Relaxed point defects in Se5AgIn3 (Cm)

Each is one defect in a periodic cell, named by the atoms that it adds and removes. Nearby atoms may have rearranged, and its site needn't be the most stable one. Unless it was free, the lattice is the bulk crystal's, which may come from another functional.

One Ag vacancy (Ag8In27Se45), relaxed in r2SCAN+rVV10:
80
Lattice="0 12.4178 0 -10.7673 -6.2089 0.0219 -10.833 -18.6267 16.803" pbc="T T T"
Se -7.207 -4.144 0.829
Se -10.775 -2.077 0.819
Se -3.602 -2.067 0.818
Se -10.775 2.077 0.819
Se -3.602 2.067 0.818
Se -7.207 4.144 0.829
Se -10.776 -6.209 0.92
Se -7.18 0 0.933
Se -3.611 6.209 0.863
In -8.403 -2.087 1.812
In -8.403 2.087 1.812
In -1.22 2.089 1.784
In -4.817 4.124 1.772
Ag -1.189 6.209 1.844
In -4.817 8.294 1.772
In -1.22 10.329 1.784
Ag -8.365 -6.209 1.926
Ag -4.76 0 1.91
Se -11.994 -8.332 4.495
Se -8.351 -6.209 4.549
Se -11.994 -4.086 4.495
Se -4.826 -4.093 4.458
Se -8.429 -2.159 4.489
Se -11.915 0 4.502
Se -4.687 0 4.529
Se -8.429 2.159 4.489
Se -4.826 4.093 4.458
In -9.549 0 5.828
In -13.178 -10.437 5.884
In -5.994 -6.209 5.877
In -13.178 -1.981 5.884
In -6.009 -1.972 5.852
In -6.009 1.972 5.852
In -9.637 -8.127 5.995
In -13.096 -6.209 5.95
In -9.637 -4.291 5.995
Se -14.428 -12.418 7.306
Se -7.252 0 7.284
Se -10.756 -10.322 7.388
Se -14.362 -8.342 7.393
Se -7.155 -8.344 7.38
Se -14.362 -4.075 7.393
Se -7.155 -4.074 7.38
Se -10.756 -2.096 7.388
Se -10.873 -6.209 7.473
Ag -7.202 0 9.835
Ag -14.373 -12.418 9.86
In -10.819 -10.324 9.98
In -14.337 -8.259 9.981
In -7.239 -8.208 9.975
In -14.337 -4.159 9.981
In -7.239 -4.21 9.975
In -10.819 -2.094 9.98
Se -8.69 -6.209 10.618
Se -11.984 -12.418 10.935
Se -11.896 -8.124 10.873
Se -15.582 -6.209 10.921
Se -11.896 -4.294 10.873
Se -15.583 -14.491 10.997
Se -15.583 -10.345 10.997
Se -8.393 -10.347 10.976
Se -8.393 -2.071 10.976
Ag -19.225 -12.418 13.235
Ag -15.58 -18.627 13.573
In -12.026 -16.545 13.58
Ag -12.008 -12.418 13.59
In -12.026 -8.29 13.58
In -19.217 -20.736 13.751
In -19.217 -16.517 13.751
In -15.627 -14.501 13.751
In -15.627 -10.334 13.751
Se -16.908 -12.418 14.497
Se -9.634 -8.194 14.513
Se -13.177 -6.209 14.546
Se -9.634 -4.224 14.513
Se -16.811 -16.59 14.622
Se -13.208 -14.496 14.573
Se -9.616 -12.418 14.598
Se -13.208 -10.34 14.573
Se -16.811 -8.246 14.622
